Relaxed structures from a DFT study of the reaction EtSH → SEt* + H* (dissociative adsorption) on bare Co(0001)

They can include metastable forms and reference structures, such as a clean host or a free molecule. Learned potentials proposed many of the starting structures, and made any amorphous part.

A slab (Co64, net moment 114.6 μB), relaxed in r2SCAN+rVV10 with the first 32 atoms held:
64
Lattice="9.8533 0 0 -4.9267 8.5332 0 0 0 25" pbc="T T F"
Co 0 1.422 6
Co 2.463 1.422 6
Co 4.927 1.422 6
Co 7.39 1.422 6
Co -1.232 3.555 6
Co 1.232 3.555 6
Co 3.695 3.555 6
Co 6.158 3.555 6
Co -2.463 5.689 6
Co 0 5.689 6
Co 2.463 5.689 6
Co 4.927 5.689 6
Co -3.695 7.822 6
Co -1.232 7.822 6
Co 1.232 7.822 6
Co 3.695 7.822 6
Co 1.232 0.711 8.001
Co 3.695 0.711 8.001
Co 6.158 0.711 8.001
Co 8.622 0.711 8.001
Co 0 2.844 8.001
Co 2.463 2.844 8.001
Co 4.927 2.844 8.001
Co 7.39 2.844 8.001
Co -1.232 4.978 8.001
Co 1.232 4.978 8.001
Co 3.695 4.978 8.001
Co 6.158 4.978 8.001
Co -2.463 7.111 8.001
Co 0 7.111 8.001
Co 2.463 7.111 8.001
Co 4.927 7.111 8.001
Co -0.005 1.426 10.063
Co 2.458 1.425 10.063
Co 4.922 1.426 10.063
Co 7.385 1.426 10.063
Co -1.237 3.559 10.063
Co 1.227 3.559 10.063
Co 3.69 3.559 10.063
Co 6.153 3.559 10.063
Co -2.469 5.692 10.063
Co -0.005 5.692 10.063
Co 2.458 5.692 10.063
Co 4.921 5.692 10.063
Co -3.7 7.825 10.063
Co -1.237 7.825 10.063
Co 1.226 7.826 10.063
Co 3.69 7.826 10.063
Co 1.228 0.714 11.988
Co 3.691 0.714 11.988
Co 6.154 0.714 11.988
Co 8.617 0.714 11.988
Co -0.004 2.847 11.988
Co 2.459 2.847 11.988
Co 4.923 2.847 11.988
Co 7.386 2.847 11.988
Co -1.236 4.981 11.988
Co 1.227 4.98 11.988
Co 3.691 4.98 11.988
Co 6.154 4.981 11.988
Co -2.467 7.114 11.988
Co -0.004 7.114 11.988
Co 2.459 7.114 11.988
Co 4.922 7.113 11.988

A slab (C2Co64H6S, net moment 114.5 μB), relaxed in r2SCAN+rVV10 with the first 32 atoms held:
73
Lattice="9.8533 0 0 -4.9267 8.5332 0 0 0 25" pbc="T T F"
Co 0 1.422 6
Co 2.463 1.422 6
Co 4.927 1.422 6
Co 7.39 1.422 6
Co -1.232 3.555 6
Co 1.232 3.555 6
Co 3.695 3.555 6
Co 6.158 3.555 6
Co -2.463 5.689 6
Co 0 5.689 6
Co 2.463 5.689 6
Co 4.927 5.689 6
Co -3.695 7.822 6
Co -1.232 7.822 6
Co 1.232 7.822 6
Co 3.695 7.822 6
Co 1.232 0.711 8.001
Co 3.695 0.711 8.001
Co 6.158 0.711 8.001
Co 8.622 0.711 8.001
Co 0 2.844 8.001
Co 2.463 2.844 8.001
Co 4.927 2.844 8.001
Co 7.39 2.844 8.001
Co -1.232 4.978 8.001
Co 1.232 4.978 8.001
Co 3.695 4.978 8.001
Co 6.158 4.978 8.001
Co -2.463 7.111 8.001
Co 0 7.111 8.001
Co 2.463 7.111 8.001
Co 4.927 7.111 8.001
Co 7.382 1.422 10.049
Co -0.004 1.427 10.06
Co 2.461 1.422 10.054
Co 4.924 1.423 10.063
Co -1.232 3.556 10.06
Co 1.229 3.558 10.06
Co 3.695 3.556 10.051
Co 6.154 3.57 10.075
Co -2.476 5.679 10.077
Co -0.004 5.693 10.054
Co 2.461 5.695 10.051
Co 4.939 5.699 10.119
Co -3.713 7.823 10.074
Co -1.238 7.823 10.057
Co 1.227 7.826 10.063
Co 3.701 7.818 10.071
Co 1.232 0.727 11.98
Co 3.69 0.713 11.988
Co 6.161 0.716 11.99
Co 8.616 0.713 11.976
Co -0.004 2.845 11.987
Co 2.457 2.841 11.98
Co 4.92 2.836 11.981
Co 7.387 2.843 11.977
Co -1.22 4.975 11.979
Co 1.224 4.979 11.979
Co 3.648 4.953 11.966
Co -2.447 7.124 11.961
Co -0.004 7.111 11.986
Co 2.451 7.115 11.979
Co 6.178 4.95 12.117
Co 4.91 7.146 12.107
S 5.53 6.06 13.916
H 3.651 4.832 14.612
H -3.456 6.639 14.786
H 3.03 7.227 15.009
C 4.31 5.502 15.174
C 3.558 6.664 15.783
H 4.866 4.91 15.903
H 4.231 7.347 16.305
H 2.824 6.293 16.501

A slab (C2Co64H6S, net moment 114.5 μB), relaxed in r2SCAN+rVV10 with the first 32 atoms held:
73
Lattice="9.8533 0 0 -4.9267 8.5332 0 0 0 25" pbc="T T F"
Co 0 1.422 6
Co 2.463 1.422 6
Co 4.927 1.422 6
Co 7.39 1.422 6
Co -1.232 3.555 6
Co 1.232 3.555 6
Co 3.695 3.555 6
Co 6.158 3.555 6
Co -2.463 5.689 6
Co 0 5.689 6
Co 2.463 5.689 6
Co 4.927 5.689 6
Co -3.695 7.822 6
Co -1.232 7.822 6
Co 1.232 7.822 6
Co 3.695 7.822 6
Co 1.232 0.711 8.001
Co 3.695 0.711 8.001
Co 6.158 0.711 8.001
Co 8.622 0.711 8.001
Co 0 2.844 8.001
Co 2.463 2.844 8.001
Co 4.927 2.844 8.001
Co 7.39 2.844 8.001
Co -1.232 4.978 8.001
Co 1.232 4.978 8.001
Co 3.695 4.978 8.001
Co 6.158 4.978 8.001
Co -2.463 7.111 8.001
Co 0 7.111 8.001
Co 2.463 7.111 8.001
Co 4.927 7.111 8.001
Co -0.004 1.428 10.059
Co 2.462 1.422 10.051
Co 4.925 1.425 10.061
Co 7.383 1.423 10.05
Co -1.232 3.555 10.059
Co 1.229 3.558 10.057
Co 3.697 3.56 10.054
Co 6.154 3.572 10.076
Co -2.477 5.678 10.076
Co -0.004 5.694 10.05
Co 2.464 5.694 10.053
Co 4.936 5.699 10.128
Co -3.716 7.822 10.076
Co -1.237 7.823 10.054
Co 1.229 7.827 10.061
Co 3.703 7.818 10.075
Co 1.232 0.731 11.978
Co 3.694 0.715 11.986
Co 6.161 0.717 11.989
Co 8.617 0.715 11.979
Co -0.003 2.846 11.985
Co 2.457 2.838 11.972
Co 4.924 2.839 11.98
Co 7.388 2.844 11.979
Co -1.218 4.973 11.976
Co 1.22 4.98 11.97
Co 3.651 4.954 11.982
Co -2.441 7.127 11.952
Co 0 7.113 11.985
Co 2.454 7.116 11.976
Co 6.178 4.954 12.123
Co 4.91 7.146 12.124
S 5.724 6.149 13.922
H 3.579 4.156 14.549
H -3.089 6.729 14.574
H 2.842 5.754 14.747
C 3.512 5.026 15.211
C 4.868 5.616 15.487
H 5.548 4.9 15.949
H 3.058 4.693 16.147
H 4.813 6.519 16.096

A slab (C2Co64H6S, net moment 114.5 μB), relaxed in r2SCAN+rVV10 with the first 32 atoms held:
73
Lattice="9.8533 0 0 -4.9267 8.5332 0 0 0 25" pbc="T T F"
Co 0 1.422 6
Co 2.463 1.422 6
Co 4.927 1.422 6
Co 7.39 1.422 6
Co -1.232 3.555 6
Co 1.232 3.555 6
Co 3.695 3.555 6
Co 6.158 3.555 6
Co -2.463 5.689 6
Co 0 5.689 6
Co 2.463 5.689 6
Co 4.927 5.689 6
Co -3.695 7.822 6
Co -1.232 7.822 6
Co 1.232 7.822 6
Co 3.695 7.822 6
Co 1.232 0.711 8.001
Co 3.695 0.711 8.001
Co 6.158 0.711 8.001
Co 8.622 0.711 8.001
Co 0 2.844 8.001
Co 2.463 2.844 8.001
Co 4.927 2.844 8.001
Co 7.39 2.844 8.001
Co -1.232 4.978 8.001
Co 1.232 4.978 8.001
Co 3.695 4.978 8.001
Co 6.158 4.978 8.001
Co -2.463 7.111 8.001
Co 0 7.111 8.001
Co 2.463 7.111 8.001
Co 4.927 7.111 8.001
Co -0.006 1.424 10.068
Co 2.456 1.422 10.054
Co 4.923 1.428 10.054
Co 7.388 1.422 10.058
Co -1.234 3.557 10.057
Co 1.224 3.558 10.058
Co 3.691 3.558 10.061
Co 6.155 3.558 10.061
Co -2.471 5.689 10.055
Co -0.002 5.71 10.087
Co 2.462 5.689 10.06
Co 4.922 5.69 10.063
Co -3.698 7.825 10.059
Co -1.218 7.815 10.084
Co 1.213 7.815 10.084
Co 3.689 7.825 10.058
Co 1.226 0.715 11.99
Co 3.684 0.728 11.966
Co 6.16 0.723 11.972
Co 8.617 0.709 11.992
Co -0.004 2.843 11.991
Co 2.462 2.847 11.984
Co 4.925 2.849 11.983
Co 7.386 2.844 11.989
Co -1.245 4.962 11.969
Co 1.232 4.967 11.979
Co 3.691 4.98 11.985
Co 6.153 4.976 11.986
Co -2.482 7.11 11.975
Co 2.467 7.114 11.979
Co 4.924 7.111 11.988
Co -0.015 7.117 12.14
S -0.138 7.008 14.383
H 3.772 0.643 14.652
H -1.382 6.558 14.674
H 5.513 0.642 14.939
C 4.581 0.12 15.171
C 4.336 0.003 16.661
H -1.518 8 16.867
H 4.25 0.999 17.097
H 0.226 8.012 17.157

A slab (C2Co64H6S, net moment 114.5 μB), relaxed in r2SCAN+rVV10 with the first 32 atoms held:
73
Lattice="9.8533 0 0 -4.9267 8.5332 0 0 0 25" pbc="T T F"
Co 0 1.422 6
Co 2.463 1.422 6
Co 4.927 1.422 6
Co 7.39 1.422 6
Co -1.232 3.556 6
Co 1.232 3.556 6
Co 3.695 3.556 6
Co 6.158 3.556 6
Co -2.463 5.689 6
Co 0 5.689 6
Co 2.463 5.689 6
Co 4.927 5.689 6
Co -3.695 7.822 6
Co -1.232 7.822 6
Co 1.232 7.822 6
Co 3.695 7.822 6
Co 1.232 0.711 8.001
Co 3.695 0.711 8.001
Co 6.158 0.711 8.001
Co 8.622 0.711 8.001
Co 0 2.844 8.001
Co 2.463 2.844 8.001
Co 4.927 2.844 8.001
Co 7.39 2.844 8.001
Co -1.232 4.978 8.001
Co 1.232 4.978 8.001
Co 3.695 4.978 8.001
Co 6.158 4.978 8.001
Co -2.463 7.111 8.001
Co 0 7.111 8.001
Co 2.463 7.111 8.001
Co 4.927 7.111 8.001
Co 7.386 1.429 10.049
Co 0.007 1.419 10.074
Co 2.459 1.407 10.118
Co 4.912 1.419 10.073
Co -1.238 3.557 10.063
Co 1.225 3.554 10.052
Co 3.694 3.554 10.051
Co 6.155 3.557 10.063
Co -2.467 5.694 10.056
Co -0.006 5.69 10.054
Co 2.46 5.69 10.061
Co 4.924 5.691 10.054
Co -3.706 7.837 10.076
Co -1.229 7.836 10.073
Co 1.231 7.823 10.06
Co 3.688 7.823 10.06
Co 6.158 0.714 11.977
Co 8.616 0.715 11.977
Co 7.386 2.84 11.99
Co -0.01 2.854 11.98
Co 2.461 2.896 11.967
Co 4.93 2.852 11.981
Co -1.234 4.982 11.989
Co 1.227 4.983 11.98
Co 3.695 4.982 11.981
Co 6.154 4.981 11.987
Co -2.466 7.09 11.959
Co 0.009 7.103 11.978
Co 2.461 7.113 11.987
Co 4.912 7.101 11.98
Co 1.192 0.709 12.115
Co 3.729 0.705 12.105
S 2.476 0.695 13.911
H 2.38 2.926 14.636
H -2.391 8.171 14.764
H 4.737 2.214 15.093
C 2.596 2.008 15.193
C 3.961 2.037 15.841
H 1.781 1.828 15.896
H 4.183 1.096 16.348
H 4.003 2.84 16.579

A slab (C2Co64H6S, net moment 114.8 μB), relaxed in r2SCAN+rVV10 with the first 32 atoms held:
73
Lattice="9.8533 0 0 -4.9267 8.5332 0 0 0 25" pbc="T T F"
Co 0 1.422 6
Co 2.463 1.422 6
Co 4.927 1.422 6
Co 7.39 1.422 6
Co -1.232 3.555 6
Co 1.232 3.555 6
Co 3.695 3.555 6
Co 6.158 3.555 6
Co -2.463 5.689 6
Co 0 5.689 6
Co 2.463 5.689 6
Co 4.927 5.689 6
Co -3.695 7.822 6
Co -1.232 7.822 6
Co 1.232 7.822 6
Co 3.695 7.822 6
Co 1.232 0.711 8.001
Co 3.695 0.711 8.001
Co 6.158 0.711 8.001
Co 8.622 0.711 8.001
Co 0 2.844 8.001
Co 2.463 2.844 8.001
Co 4.927 2.844 8.001
Co 7.39 2.844 8.001
Co -1.232 4.978 8.001
Co 1.232 4.978 8.001
Co 3.695 4.978 8.001
Co 6.158 4.978 8.001
Co -2.463 7.111 8.001
Co 0 7.111 8.001
Co 2.463 7.111 8.001
Co 4.927 7.111 8.001
Co 3.701 3.553 10.049
Co 0.001 1.421 10.063
Co 2.458 1.419 10.053
Co 4.923 1.419 10.061
Co 7.39 1.421 10.062
Co -1.238 3.562 10.058
Co 1.229 3.558 10.057
Co 6.159 3.558 10.058
Co -2.47 5.701 10.073
Co -0.004 5.691 10.066
Co 2.46 5.689 10.056
Co 4.927 5.697 10.058
Co -3.7 7.824 10.127
Co -1.247 7.823 10.075
Co 1.223 7.823 10.058
Co 3.699 7.82 10.069
Co 3.707 0.733 11.979
Co 6.157 0.701 11.981
Co 8.612 0.717 11.981
Co 1.253 0.793 12.047
Co 4.927 2.844 11.982
Co 7.398 2.849 11.981
Co -0.006 2.86 11.97
Co 2.466 2.865 11.97
Co -1.233 4.972 12.008
Co 1.236 4.975 11.986
Co 3.681 4.965 11.971
Co 6.149 4.952 11.974
Co 0.004 7.112 12.007
Co 2.447 7.108 11.97
Co -2.438 7.096 12.112
Co 4.876 7.052 12.061
H -1.18 6.366 13.037
S -3.794 7.938 13.724
H -1.024 8.524 14.753
H 2.809 1.27 15.299
C -2.966 7.817 15.376
C 3.125 0.24 15.479
H -2.667 6.773 15.474
H -3.752 8.039 16.098
H 3.561 0.18 16.479

A slab (C2Co64H6S, net moment 114.8 μB), relaxed in r2SCAN+rVV10 with the first 32 atoms held:
73
Lattice="9.8533 0 0 -4.9267 8.5332 0 0 0 25" pbc="T T F"
Co 0 1.422 6
Co 2.463 1.422 6
Co 4.927 1.422 6
Co 7.39 1.422 6
Co -1.232 3.555 6
Co 1.232 3.555 6
Co 3.695 3.555 6
Co 6.158 3.555 6
Co -2.463 5.689 6
Co 0 5.689 6
Co 2.463 5.689 6
Co 4.927 5.689 6
Co -3.695 7.822 6
Co -1.232 7.822 6
Co 1.232 7.822 6
Co 3.695 7.822 6
Co 1.232 0.711 8.001
Co 3.695 0.711 8.001
Co 6.158 0.711 8.001
Co 8.622 0.711 8.001
Co 0 2.844 8.001
Co 2.463 2.844 8.001
Co 4.927 2.844 8.001
Co 7.39 2.844 8.001
Co -1.232 4.978 8.001
Co 1.232 4.978 8.001
Co 3.695 4.978 8.001
Co 6.158 4.978 8.001
Co -2.463 7.111 8.001
Co 0 7.111 8.001
Co 2.463 7.111 8.001
Co 4.927 7.111 8.001
Co 3.701 3.553 10.049
Co 0.001 1.421 10.063
Co 2.458 1.419 10.054
Co 4.923 1.419 10.06
Co 7.391 1.421 10.061
Co -1.237 3.562 10.058
Co 1.23 3.559 10.056
Co 6.159 3.558 10.057
Co -2.47 5.701 10.073
Co -0.004 5.691 10.066
Co 2.459 5.688 10.056
Co 4.927 5.697 10.059
Co -3.7 7.824 10.126
Co -1.247 7.822 10.075
Co 1.223 7.823 10.058
Co 3.699 7.82 10.069
Co 3.709 0.733 11.978
Co 6.158 0.7 11.98
Co 8.612 0.717 11.981
Co 1.254 0.793 12.048
Co 4.927 2.843 11.982
Co 7.398 2.849 11.98
Co -0.007 2.86 11.969
Co 2.466 2.864 11.97
Co -1.233 4.973 12.008
Co 1.236 4.975 11.986
Co 3.681 4.965 11.97
Co 6.149 4.951 11.974
Co 0.004 7.112 12.008
Co 2.448 7.109 11.97
Co 4.876 7.049 12.061
Co -2.44 7.096 12.11
H -1.181 6.365 13.036
S -3.8 7.936 13.725
H -1.035 8.516 14.749
H 2.802 1.238 15.358
H -2.668 6.737 15.449
C -2.969 7.782 15.373
C 3.122 0.204 15.494
H -3.754 7.989 16.102
H 3.573 0.106 16.486

A slab (C2Co64H6S, net moment 114.8 μB), relaxed in r2SCAN+rVV10 with the first 32 atoms held:
73
Lattice="9.8533 0 0 -4.9267 8.5332 0 0 0 25" pbc="T T F"
Co 0 1.422 6
Co 2.463 1.422 6
Co 4.927 1.422 6
Co 7.39 1.422 6
Co -1.232 3.555 6
Co 1.232 3.555 6
Co 3.695 3.555 6
Co 6.158 3.555 6
Co -2.463 5.689 6
Co 0 5.689 6
Co 2.463 5.689 6
Co 4.927 5.689 6
Co -3.695 7.822 6
Co -1.232 7.822 6
Co 1.232 7.822 6
Co 3.695 7.822 6
Co 1.232 0.711 8.001
Co 3.695 0.711 8.001
Co 6.158 0.711 8.001
Co 8.622 0.711 8.001
Co 0 2.844 8.001
Co 2.463 2.844 8.001
Co 4.927 2.844 8.001
Co 7.39 2.844 8.001
Co -1.232 4.978 8.001
Co 1.232 4.978 8.001
Co 3.695 4.978 8.001
Co 6.158 4.978 8.001
Co -2.463 7.111 8.001
Co 0 7.111 8.001
Co 2.463 7.111 8.001
Co 4.927 7.111 8.001
Co 3.701 3.552 10.049
Co 0.005 1.419 10.069
Co 2.457 1.418 10.059
Co 4.925 1.421 10.059
Co 7.391 1.422 10.061
Co -1.236 3.562 10.058
Co 1.231 3.559 10.056
Co 6.16 3.56 10.061
Co -2.471 5.702 10.074
Co -0.004 5.691 10.064
Co 2.46 5.689 10.057
Co 4.927 5.695 10.054
Co -3.699 7.825 10.128
Co -1.246 7.822 10.072
Co 1.224 7.824 10.057
Co 3.697 7.822 10.063
Co 3.712 0.732 11.974
Co 6.16 0.702 11.981
Co 8.613 0.717 11.98
Co 4.929 2.844 11.982
Co -0.005 2.859 11.97
Co 2.468 2.863 11.971
Co 7.399 2.85 11.98
Co -1.23 4.973 12.007
Co 1.236 4.975 11.986
Co 3.681 4.965 11.97
Co 6.146 4.957 11.978
Co 0.006 7.114 12.006
Co 2.449 7.108 11.969
Co 4.868 7.053 12.05
Co 1.261 0.783 12.063
Co -2.437 7.097 12.112
H -1.177 6.371 13.035
S -3.844 7.849 13.73
H -2.933 5.149 14.737
H 5.262 5.442 15.282
C -3.308 7.179 15.373
C 6.309 5.689 15.465
H -2.255 7.447 15.466
H -3.893 7.738 16.105
H 6.579 5.336 16.464

A slab (C2Co64H6S, net moment 114.5 μB), relaxed in r2SCAN+rVV10 with the first 32 atoms held:
73
Lattice="9.8533 0 0 -4.9267 8.5332 0 0 0 25" pbc="T T F"
Co 0 1.422 6
Co 2.463 1.422 6
Co 4.927 1.422 6
Co 7.39 1.422 6
Co -1.232 3.556 6
Co 1.232 3.556 6
Co 3.695 3.556 6
Co 6.158 3.556 6
Co -2.463 5.689 6
Co 0 5.689 6
Co 2.463 5.689 6
Co 4.927 5.689 6
Co -3.695 7.822 6
Co -1.232 7.822 6
Co 1.232 7.822 6
Co 3.695 7.822 6
Co 1.232 0.711 8.001
Co 3.695 0.711 8.001
Co 6.158 0.711 8.001
Co 8.622 0.711 8.001
Co 0 2.844 8.001
Co 2.463 2.844 8.001
Co 4.927 2.844 8.001
Co 7.39 2.844 8.001
Co -1.232 4.978 8.001
Co 1.232 4.978 8.001
Co 3.695 4.978 8.001
Co 6.158 4.978 8.001
Co -2.463 7.111 8.001
Co 0 7.111 8.001
Co 2.463 7.111 8.001
Co 4.927 7.111 8.001
Co 2.46 5.7 10.048
Co 4.929 5.692 10.049
Co -0.002 1.42 10.057
Co 2.46 1.424 10.064
Co 4.921 1.419 10.056
Co 7.386 1.429 10.063
Co -1.237 3.565 10.068
Co 1.23 3.557 10.056
Co 3.69 3.557 10.056
Co 6.155 3.563 10.061
Co -2.465 5.693 10.131
Co -0.011 5.692 10.056
Co -3.689 7.814 10.074
Co -1.244 7.816 10.073
Co 1.225 7.827 10.058
Co 3.695 7.826 10.059
Co 1.225 0.721 12.004
Co 3.699 0.721 12.004
Co 6.147 0.719 11.982
Co 8.627 0.719 11.98
Co 0.009 2.834 11.969
Co 4.913 2.835 11.97
Co 7.386 2.837 11.983
Co 2.461 2.855 11.987
Co 1.246 4.976 11.968
Co 3.677 4.974 11.968
Co 6.075 4.955 12.045
Co 0.022 7.117 11.973
Co 2.46 7.114 11.979
Co 4.9 7.113 11.974
Co -1.157 4.958 12.059
Co -2.467 7.152 12.125
H 2.465 0.067 13.034
S -2.518 5.568 13.706
H -4.26 7.722 14.866
H 4.83 6.157 15.185
C -2.877 6.159 15.421
C 5.627 6.834 15.501
H -2.053 6.829 15.67
H -2.818 5.266 16.044
H 5.432 7.141 16.532
